Relaxed structures: P312 SrGeTeO6(11-22) on Fm-3m Mg2Ge(111)

1 cell of SrGeTeO6(11-22) on 4 of Mg2Ge(111), with [11-2-3] along [1-21]; the film is strained by +4.9% and +2.2% in the plane and −2.2% along its normal. The learned potential PET-MAD placed the film on the substrate, for up to three pairs of terminations. DFT then relaxed up to 6 Å on each side of the interface, with the rest of the substrate held and the rest of the film rigid, and the same atoms of each slab alone.

The interface (38 Ge, 56 Mg, 60 O, 10 Sr and 10 Te atoms), relaxed in r2SCAN+rVV10:
174
Lattice="0 7.7679 0 -8.9696 0 0 0 0 56" pbc="T T F"
Mg -4.485 2.59 6.55
Mg -0.001 2.59 6.55
Mg -6.728 6.474 6.55
Mg -2.243 6.474 6.55
Ge -4.486 0 7.253
Ge -0.002 0 7.253
Ge -6.729 3.884 7.253
Ge -2.244 3.884 7.253
Mg -6.726 1.295 8.251
Mg -2.242 1.295 8.251
Mg -4.484 5.179 8.251
Mg 0.001 5.179 8.251
Mg -8.968 0 10.049
Mg -4.484 0 10.049
Mg -6.726 3.884 10.049
Mg -2.241 3.884 10.049
Ge -6.727 1.295 10.991
Ge -2.242 1.295 10.991
Ge -4.485 5.179 10.991
Ge 0 5.179 10.991
Mg -4.485 2.589 11.89
Mg 0 2.589 11.89
Mg -6.727 6.473 11.89
Mg -2.242 6.473 11.89
Mg -6.727 1.295 13.721
Mg -2.242 1.295 13.721
Mg -4.485 5.179 13.721
Mg 0 5.179 13.721
Ge -4.485 2.589 14.636
Ge 0 2.589 14.636
Ge -6.727 6.473 14.636
Ge -2.242 6.473 14.636
Mg -4.485 0 15.552
Mg 0 0 15.552
Mg -6.727 3.884 15.552
Mg -2.242 3.884 15.552
Mg -4.485 2.589 17.383
Mg 0 2.589 17.383
Mg -6.727 6.473 17.383
Mg -2.242 6.473 17.383
Ge -4.485 0 18.298
Ge 0 0 18.298
Ge -6.727 3.884 18.298
Ge -2.242 3.884 18.298
Mg -6.727 1.295 19.214
Mg -2.242 1.295 19.214
Mg -4.485 5.179 19.214
Mg 0 5.179 19.214
Mg -4.485 0 21.045
Mg 0 0 21.045
Mg -6.727 3.884 21.045
Mg -2.242 3.884 21.045
Ge -6.727 1.295 21.96
Ge -2.242 1.295 21.96
Ge -4.485 5.179 21.96
Ge 0 5.179 21.96
Mg -4.485 2.589 22.876
Mg 0 2.589 22.876
Mg -6.727 6.473 22.876
Mg -2.242 6.473 22.876
Mg -6.727 1.295 24.707
Mg -2.242 1.295 24.707
Mg -4.485 5.179 24.707
Mg 0 5.179 24.707
Ge -0.014 2.574 25.637
Ge -6.735 6.479 25.595
Ge -2.241 6.478 25.612
Ge -4.49 2.551 25.67
Mg -6.72 3.9 26.528
Mg -4.502 7.71 26.53
Mg -0.003 7.748 26.533
Mg -2.294 3.896 26.592
Mg -8.954 2.918 28.327
Mg -6.705 6.513 28.379
Mg -2.15 6.499 28.399
Mg -4.527 2.846 28.474
Ge -6.786 4.038 29.237
Ge -8.814 0.045 29.328
Ge -4.32 0.232 29.275
Ge -2.305 4.082 29.352
Mg -1.947 1.566 29.886
Mg -6.711 1.577 30.231
Mg -4.827 5.092 30.667
O -4.934 7.018 30.866
Mg -8.837 4.514 31.011
O -1.352 1.357 31.797
Te -1.471 7.167 31.793
O -6.197 1.429 32.071
Ge -5.166 0.073 32.448
O -1.294 4.876 32.387
Sr -3.09 2.925 32.503
O -4.947 4.726 32.57
O -7.772 4.63 32.719
O -3.715 0.436 33.288
O -6.293 6.934 33.504
O -0.462 7.047 33.471
Te -6.276 5.027 33.883
Ge -0.325 5.15 33.921
Sr -7.936 1.391 33.956
O -0.616 3.272 34.38
O -6.15 3.217 34.517
O -3.367 3.063 34.751
O -7.826 5.436 35.049
O -1.628 5.333 35.329
O -5.029 5.286 35.354
Sr -3.36 7.394 35.698
Ge -4.842 3.443 35.866
Te -1.842 3.463 35.856
O -5.025 1.563 36.237
O -1.636 1.567 36.258
O -7.84 1.339 36.454
O -3.355 3.807 37.005
O -6.061 3.588 37.303
O -0.526 3.56 37.265
Te -6.328 1.668 37.647
Ge -0.354 1.671 37.645
Sr -7.839 5.556 37.647
O -6.147 7.533 38.044
O -0.552 7.561 38.013
O -3.368 7.219 38.296
O -7.84 1.988 38.811
O -5.011 1.74 39.072
O -1.576 1.768 39.11
Sr -3.354 3.736 39.453
Ge -4.839 7.619 39.452
Te -1.843 7.617 39.454
O -5.037 5.742 39.82
O -1.662 5.713 39.851
O -7.853 5.399 40.103
O -3.355 0.168 40.618
O -6.061 7.717 40.917
O -0.526 7.688 40.879
Sr -7.839 1.916 41.26
Te -6.328 5.797 41.261
Ge -0.354 5.799 41.259
O -0.552 3.922 41.627
O -6.147 3.893 41.658
O -3.368 3.58 41.91
O -7.84 6.116 42.425
O -5.011 5.869 42.686
O -1.576 5.897 42.724
Sr -3.354 0.097 43.067
Ge -4.839 3.98 43.066
Te -1.843 3.978 43.067
O -5.037 2.103 43.434
O -1.662 2.074 43.465
O -7.853 1.76 43.716
O -3.356 4.323 44.264
O -0.538 4.031 44.515
O -6.142 4.08 44.473
Sr -7.93 6.162 44.757
Te -6.332 2.183 44.888
Ge -0.362 2.161 44.877
O -0.604 0.322 45.24
O -6.131 0.29 45.298
O -3.403 0.148 45.482
O -7.859 2.514 46.054
O -5.072 2.274 46.374
O -1.551 2.286 46.42
Ge -4.839 0.395 46.722
Te -1.912 0.374 46.704
Sr -3.29 4.214 46.84
O -1.711 6.224 46.888
O -4.997 6.255 46.975
O -7.884 5.815 47.095
O -3.395 0.703 47.887
O -6.14 0.345 48.157
O -0.618 0.258 48.176
Ge -0.365 6.14 48.265
Te -6.442 6.207 48.29
Sr -8.246 2.775 48.393
O -0.881 4.558 48.736
O -5.949 4.529 48.847
O -7.914 6.482 49.502

The strained slab of P312 SrGeTeO6(11-22) alone (10 Ge, 60 O, 10 Sr and 10 Te atoms), relaxed in r2SCAN+rVV10:
90
Lattice="0 7.7679 0 -8.9696 0 0 0 0 32" pbc="T T F"
O -3.472 6.864 6.888
O -1.268 0.856 7.382
O -5.455 1.021 7.656
Sr -4.054 2.966 7.989
Te -1.972 7.099 8.059
Ge -4.871 7.235 8.127
O -1.691 5.208 8.201
O -5.154 5.34 8.212
O -7.912 4.907 8.493
O -3.395 7.589 9.25
Sr -7.856 1.323 9.489
O -6.209 7.126 9.528
O -0.611 7.055 9.46
Te -6.442 5.222 9.685
Ge -0.403 5.168 9.654
O -6.079 3.301 9.917
O -0.641 3.29 9.983
O -3.424 3.039 10.293
O -7.929 5.415 10.894
O -5.126 5.234 11.13
O -1.713 5.253 11.075
Ge -4.894 3.386 11.486
Te -1.903 3.371 11.461
Sr -3.442 7.188 11.585
O -5.116 1.512 11.824
O -1.712 1.485 11.88
O -7.904 1.271 12.075
O -3.424 3.719 12.641
O -6.13 3.5 12.939
O -0.595 3.471 12.902
Te -6.396 1.58 13.283
Ge -0.423 1.582 13.282
Sr -7.908 5.467 13.283
O -0.621 7.473 13.65
O -6.216 7.444 13.681
O -3.437 7.131 13.932
O -7.908 1.899 14.448
O -5.08 1.652 14.709
O -1.645 1.68 14.746
Sr -3.423 3.648 15.09
Ge -4.908 7.531 15.089
Te -1.912 7.529 15.09
O -1.731 5.625 15.488
O -5.106 5.654 15.457
O -7.922 5.311 15.739
O -3.424 0.08 16.255
O -0.595 7.6 16.515
O -6.13 7.628 16.553
Sr -7.908 1.828 16.897
Te -6.396 5.709 16.897
Ge -0.423 5.711 16.895
O -6.216 3.805 17.294
O -0.621 3.834 17.264
O -3.437 3.491 17.546
O -7.908 6.028 18.061
O -5.08 5.78 18.322
O -1.645 5.809 18.36
Sr -3.423 0.009 18.703
Ge -4.908 3.891 18.702
Te -1.912 3.889 18.704
O -5.106 2.014 19.07
O -1.731 1.986 19.101
O -7.922 1.672 19.353
O -3.425 4.234 19.901
O -6.211 3.992 20.109
O -0.607 3.943 20.151
Sr -7.998 6.074 20.394
Te -6.401 2.095 20.524
Ge -0.431 2.073 20.513
O -6.199 0.202 20.934
O -0.673 0.234 20.877
O -3.472 0.06 21.118
O -7.928 2.426 21.691
O -5.141 2.185 22.01
O -1.62 2.198 22.056
Te -1.981 0.286 22.34
Ge -4.908 0.307 22.358
Sr -3.359 4.125 22.476
O -1.779 6.136 22.524
O -5.065 6.166 22.612
O -7.953 5.726 22.731
O -3.464 0.615 23.523
O -0.687 0.17 23.812
O -6.209 0.256 23.793
Te -6.51 6.119 23.927
Ge -0.434 6.052 23.901
Sr -8.314 2.687 24.029
O -0.95 4.47 24.372
O -6.018 4.441 24.483
O -7.982 6.394 25.139
